Relaxed surfaces of CuTaO3 (C2/m)

Miller indices refer to the conventional cell with roughly a = 9.5 Å, b = 8.4 Å, c = 6.8 Å, beta = 91.0°. A slab's termination, or an adsorbate's site, needn't be the most stable one. Unless it was free, the lattice is the bulk crystal's, which may come from another functional.

A (110) slab with H2O added as an adsorbate (8 Cu, 2 H, 25 O and 8 Ta atoms), relaxed in r2SCAN with the first 11 atoms held:
43
Lattice="6.3933 0 0 -0.0184 6.7616 0 0 0 26.7543" pbc="T T F"
O 2.098 2.023 6.114
Cu 1.462 3.688 6.442
O 6.159 0.717 6.596
O 0.814 5.388 6.734
O 3.506 6.42 6.696
Cu 5.504 2.394 6.766
Ta 1.773 0.445 6.941
O 4.882 4.036 7.01
Ta 5.236 5.792 7.23
O 1.767 0.767 8.783
O 5.304 6.052 9.116
O 2.282 3.257 10.171
Ta 1.803 1.562 10.544
O 6.152 1.774 10.484
Cu 1.572 4.781 10.768
Ta 5.27 0.036 10.853
O 3.552 0.759 10.867
Cu 5.541 3.417 11.146
O 0.889 6.394 11.303
O 4.787 5.043 11.686
O 1.59 1.762 12.587
O 5.496 0.423 12.949
Cu 0.847 3.388 13.141
Ta 1.136 0.024 13.432
O 2.821 6.026 13.38
Cu 4.827 2.035 13.519
Ta 4.576 5.23 13.699
O 0.218 5.036 13.784
O 4.115 3.55 14.155
O 1.096 0.694 15.183
O 4.598 6.136 15.425
O 1.48 2.992 16.778
Ta 1.182 1.217 17.042
Cu 0.848 4.606 17.141
Ta 4.642 6.519 17.239
O 2.946 0.626 17.516
O 5.571 1.613 17.452
O 0.215 6.245 17.574
Cu 4.919 3.317 17.722
O 4.258 4.963 18.115
O 1.243 1.757 19.291
H 2.073 2.231 19.428
H 0.541 2.413 19.41

A (110) slab with H2O added as an adsorbate (8 Cu, 2 H, 25 O and 8 Ta atoms), relaxed in r2SCAN with the first 11 atoms held:
43
Lattice="6.3933 0 0 -0.0184 6.7616 0 0 0 26.7543" pbc="T T F"
O 2.098 2.023 6.114
Cu 1.462 3.688 6.442
O 6.159 0.717 6.596
O 0.814 5.388 6.734
O 3.506 6.42 6.696
Cu 5.504 2.394 6.766
Ta 1.773 0.445 6.941
O 4.882 4.036 7.01
Ta 5.236 5.792 7.23
O 1.767 0.767 8.783
O 5.304 6.052 9.116
O 2.272 3.256 10.178
Ta 1.798 1.559 10.545
O 6.143 1.769 10.485
Cu 1.567 4.782 10.787
Ta 5.266 0.03 10.858
O 3.544 0.749 10.87
Cu 5.522 3.412 11.142
O 0.884 6.395 11.321
O 4.764 5.038 11.692
O 1.58 1.767 12.58
O 5.467 0.414 12.952
Cu 0.847 3.4 13.124
Ta 1.112 0.05 13.46
Cu 4.774 2.031 13.473
O 2.834 6.099 13.517
Ta 4.566 5.224 13.705
O 0.226 5.04 13.772
O 4.045 3.542 14.092
O 0.915 0.798 15.153
O 4.745 5.932 15.515
O 1.332 3.134 16.646
O 3.231 0.93 16.831
Ta 1.456 1.369 16.992
Cu 0.742 4.77 17.031
Ta 4.751 6.573 17.257
O 0.301 6.493 17.491
Cu 4.689 3.482 18.135
O 5.237 1.691 18.153
O 4.153 5.217 18.285
H 5.991 1.629 18.78
O 1.38 1.587 18.964
H 1.713 2.41 19.334

A (110) slab with H2O added as an adsorbate (8 Cu, 2 H, 25 O and 8 Ta atoms), relaxed in r2SCAN with the first 11 atoms held:
43
Lattice="6.3933 0 0 -0.0184 6.7616 0 0 0 26.7543" pbc="T T F"
O 2.098 2.023 6.114
Cu 1.462 3.688 6.442
O 6.159 0.717 6.596
O 0.814 5.388 6.734
O 3.506 6.42 6.696
Cu 5.504 2.394 6.766
Ta 1.773 0.445 6.941
O 4.882 4.036 7.01
Ta 5.236 5.792 7.23
O 1.767 0.767 8.783
O 5.304 6.052 9.116
O 2.285 3.236 10.206
O 6.147 1.746 10.5
Ta 1.794 1.54 10.552
Cu 1.552 4.758 10.785
Ta 5.256 0.002 10.868
O 3.543 0.735 10.88
Cu 5.52 3.38 11.155
O 0.882 6.377 11.315
O 4.778 5.01 11.69
O 1.578 1.738 12.605
O 5.479 0.383 12.962
Cu 0.841 3.368 13.152
O 2.808 5.992 13.385
Ta 1.109 6.76 13.437
Cu 4.819 2.001 13.522
Ta 4.562 5.197 13.715
O 0.201 5.008 13.794
O 4.087 3.513 14.141
O 1.084 0.656 15.195
O 4.571 6.075 15.452
O 1.441 2.935 16.833
Ta 1.159 1.156 17.059
Cu 0.822 4.552 17.191
Ta 4.613 6.458 17.267
O 2.925 0.577 17.541
O 5.54 1.55 17.477
O 0.191 6.193 17.603
Cu 4.884 3.246 17.759
O 4.232 4.901 18.142
O 1.184 1.663 19.324
H 0.464 2.303 19.433
H 2.002 2.152 19.481

A (110) slab with H2O added as an adsorbate (8 Cu, 2 H, 25 O and 8 Ta atoms), relaxed in r2SCAN with the first 11 atoms held:
43
Lattice="6.3933 0 0 -0.0184 6.7616 0 0 0 26.7543" pbc="T T F"
O 2.098 2.023 6.114
Cu 1.462 3.688 6.442
O 6.159 0.717 6.596
O 0.814 5.388 6.734
O 3.506 6.42 6.696
Cu 5.504 2.394 6.766
Ta 1.773 0.445 6.941
O 4.882 4.036 7.01
Ta 5.236 5.792 7.23
O 1.767 0.767 8.783
O 5.304 6.052 9.116
O 2.296 3.266 10.146
Ta 1.787 1.582 10.529
O 6.148 1.753 10.498
Cu 1.561 4.773 10.769
Ta 5.237 0.002 10.872
O 3.535 0.749 10.862
Cu 5.518 3.391 11.156
O 0.896 6.391 11.32
O 4.795 5.027 11.703
O 1.597 1.771 12.571
O 5.482 0.394 12.964
Cu 0.865 3.406 13.113
Ta 1.158 0.017 13.382
O 2.854 6.06 13.441
Cu 4.818 2.015 13.498
O 0.246 5.04 13.79
Ta 4.601 5.236 13.778
O 4.098 3.535 14.096
O 1.039 0.796 15.116
O 4.628 5.941 15.557
Ta 1.059 0.967 17.002
O 5.484 1.374 17.331
Ta 4.545 6.278 17.417
O 2.782 0.254 17.471
O 1.458 2.675 17.465
Cu 0.843 4.35 17.623
Cu 4.834 3.031 17.714
O 0.187 6.052 17.735
O 4.192 4.645 18.151
O 4.529 0.247 19.63
H 4.421 1.209 19.571
H 3.711 6.665 20.046

A (110) slab with NH3 added as an adsorbate (8 Cu, 3 H, 1 N, 24 O and 8 Ta atoms), relaxed in r2SCAN with the first 11 atoms held:
44
Lattice="6.3933 0 0 -0.0184 6.7616 0 0 0 26.7543" pbc="T T F"
O 2.098 2.023 6.114
Cu 1.462 3.688 6.442
O 6.159 0.717 6.596
O 0.814 5.388 6.734
O 3.506 6.42 6.696
Cu 5.504 2.394 6.766
Ta 1.773 0.445 6.941
O 4.882 4.036 7.01
Ta 5.236 5.792 7.23
O 1.767 0.767 8.783
O 5.304 6.052 9.116
O 2.283 3.267 10.145
Ta 1.794 1.579 10.534
O 6.148 1.764 10.496
Cu 1.575 4.782 10.772
Ta 5.25 0.016 10.865
O 3.542 0.753 10.861
Cu 5.527 3.41 11.153
O 0.896 6.395 11.321
O 4.798 5.042 11.705
O 1.596 1.776 12.569
O 5.488 0.413 12.967
Cu 0.856 3.407 13.114
Ta 1.15 0.029 13.399
O 2.85 6.076 13.443
Cu 4.805 2.026 13.503
O 0.251 5.05 13.791
Ta 4.596 5.25 13.769
O 4.106 3.549 14.112
O 1.047 0.818 15.128
O 4.637 5.958 15.546
Ta 0.996 0.967 17.021
O 5.434 1.368 17.224
Ta 4.485 6.278 17.413
O 2.731 0.234 17.469
O 1.4 2.639 17.611
Cu 4.784 3.021 17.633
Cu 0.78 4.332 17.722
O 0.146 6.067 17.813
O 4.141 4.619 18.095
N 4.483 0.219 19.647
H 4.354 1.226 19.696
H 3.71 6.522 20.142
H 5.341 6.737 20.093

A (110) slab with NH3 added as an adsorbate (8 Cu, 3 H, 1 N, 24 O and 8 Ta atoms), relaxed in r2SCAN with the first 11 atoms held:
44
Lattice="6.3933 0 0 -0.0184 6.7616 0 0 0 26.7543" pbc="T T F"
O 2.098 2.023 6.114
Cu 1.462 3.688 6.442
O 6.159 0.717 6.596
O 0.814 5.388 6.734
O 3.506 6.42 6.696
Cu 5.504 2.394 6.766
Ta 1.773 0.445 6.941
O 4.882 4.036 7.01
Ta 5.236 5.792 7.23
O 1.767 0.767 8.783
O 5.304 6.052 9.116
O 2.265 3.261 10.175
Ta 1.793 1.563 10.544
O 6.141 1.772 10.484
Cu 1.563 4.787 10.787
Ta 5.261 0.031 10.858
O 3.542 0.754 10.867
Cu 5.515 3.416 11.14
O 0.884 6.402 11.326
O 4.759 5.042 11.691
O 1.581 1.77 12.579
O 5.462 0.417 12.952
Cu 0.849 3.405 13.112
Ta 1.107 0.058 13.464
Cu 4.76 2.032 13.467
O 2.835 6.118 13.545
Ta 4.565 5.229 13.709
O 0.23 5.043 13.756
O 4.032 3.546 14.072
O 0.873 0.821 15.151
O 4.786 5.899 15.521
O 1.419 3.162 16.716
O 3.25 0.897 16.754
Ta 1.495 1.383 16.973
Cu 0.815 4.796 17.067
Ta 4.79 6.594 17.244
O 0.337 6.507 17.514
O 5.246 1.731 18.076
Cu 4.679 3.519 18.087
O 4.18 5.267 18.308
H 6.063 1.723 18.657
N 1.405 1.622 19.016
H 1.75 2.458 19.468
H 1.444 0.843 19.658

A (110) slab with NH3 added as an adsorbate (8 Cu, 3 H, 1 N, 24 O and 8 Ta atoms), relaxed in r2SCAN with the first 11 atoms held:
44
Lattice="6.3933 0 0 -0.0184 6.7616 0 0 0 26.7543" pbc="T T F"
O 2.098 2.023 6.114
Cu 1.462 3.688 6.442
O 6.159 0.717 6.596
O 0.814 5.388 6.734
O 3.506 6.42 6.696
Cu 5.504 2.394 6.766
Ta 1.773 0.445 6.941
O 4.882 4.036 7.01
Ta 5.236 5.792 7.23
O 1.767 0.767 8.783
O 5.304 6.052 9.116
O 2.279 3.237 10.211
O 6.145 1.748 10.496
Ta 1.793 1.538 10.554
Cu 1.55 4.761 10.789
Ta 5.258 0.006 10.865
O 3.543 0.737 10.881
Cu 5.516 3.382 11.15
O 0.88 6.38 11.318
O 4.77 5.011 11.685
O 1.572 1.74 12.606
O 5.473 0.384 12.959
Cu 0.836 3.373 13.145
O 2.804 6.007 13.407
Ta 1.117 0.009 13.452
Cu 4.808 2.002 13.514
Ta 4.556 5.194 13.703
O 0.197 5.011 13.788
O 4.069 3.512 14.129
O 1.051 0.676 15.201
O 4.596 6.051 15.453
O 1.447 2.978 16.893
Ta 1.141 1.202 17.077
Cu 0.819 4.593 17.261
Ta 4.609 6.469 17.255
O 5.508 1.576 17.431
O 2.914 0.568 17.497
Cu 4.864 3.277 17.745
O 0.184 6.233 17.675
O 4.228 4.932 18.176
N 1.213 1.618 19.362
H 0.401 2.162 19.636
H 2.048 2.154 19.569
H 1.233 0.757 19.895

A (110) slab with NH3 added as an adsorbate (8 Cu, 3 H, 1 N, 24 O and 8 Ta atoms), relaxed in r2SCAN with the first 11 atoms held:
44
Lattice="6.3933 0 0 -0.0184 6.7616 0 0 0 26.7543" pbc="T T F"
O 2.098 2.023 6.114
Cu 1.462 3.688 6.442
O 6.159 0.717 6.596
O 0.814 5.388 6.734
O 3.506 6.42 6.696
Cu 5.504 2.394 6.766
Ta 1.773 0.445 6.941
O 4.882 4.036 7.01
Ta 5.236 5.792 7.23
O 1.767 0.767 8.783
O 5.304 6.052 9.116
O 2.296 3.264 10.148
Ta 1.786 1.58 10.53
O 6.148 1.751 10.499
Cu 1.561 4.771 10.769
O 3.534 0.747 10.862
Ta 5.217 6.76 10.873
Cu 5.517 3.388 11.156
O 0.896 6.389 11.32
O 4.796 5.025 11.7
O 1.596 1.769 12.572
O 5.482 0.391 12.965
Cu 0.863 3.404 13.111
Ta 1.158 0.013 13.382
O 2.85 6.052 13.433
Cu 4.819 2.012 13.502
O 0.245 5.037 13.791
Ta 4.599 5.233 13.78
O 4.1 3.531 14.105
O 1.047 0.792 15.12
O 4.621 5.946 15.549
Ta 1.014 0.964 17.005
O 5.446 1.359 17.244
Ta 4.491 6.274 17.422
O 2.74 0.239 17.488
O 1.406 2.658 17.526
Cu 4.795 3.009 17.643
Cu 0.8 4.348 17.675
O 0.153 6.064 17.8
O 4.16 4.613 18.103
N 4.492 0.194 19.663
H 4.358 1.199 19.72
H 5.352 6.715 20.107
H 3.721 6.49 20.156

A (110) slab (8 Cu, 24 O and 8 Ta atoms), relaxed in r2SCAN with the first 11 atoms held:
40
Lattice="6.3933 0 0 -0.0184 6.7616 0 0 0 26.7543" pbc="T T F"
O 2.098 2.023 6.114
Cu 1.462 3.688 6.442
O 6.159 0.717 6.596
O 0.814 5.388 6.734
O 3.506 6.42 6.696
Cu 5.504 2.394 6.766
Ta 1.773 0.445 6.941
O 4.882 4.036 7.01
Ta 5.236 5.792 7.23
O 1.767 0.767 8.783
O 5.304 6.052 9.116
O 2.29 3.251 10.177
Ta 1.789 1.56 10.542
O 6.147 1.749 10.496
Cu 1.556 4.765 10.777
Ta 5.246 0.003 10.87
O 3.538 0.742 10.871
Cu 5.518 3.385 11.152
O 0.888 6.383 11.319
O 4.783 5.018 11.692
O 1.583 1.753 12.589
O 5.478 0.387 12.962
Cu 0.849 3.386 13.129
Ta 1.139 0.006 13.412
O 2.828 6.029 13.411
Cu 4.811 2.006 13.504
Ta 4.577 5.211 13.74
O 0.22 5.022 13.785
O 4.076 3.52 14.102
O 1.061 0.721 15.165
O 4.6 6.003 15.499
Ta 1.129 0.983 17.049
O 1.483 2.74 17.27
Ta 4.593 6.33 17.34
O 5.55 1.388 17.544
Cu 0.863 4.383 17.516
O 2.86 0.354 17.582
O 0.208 6.06 17.686
Cu 4.903 3.088 17.838
O 4.269 4.753 18.17
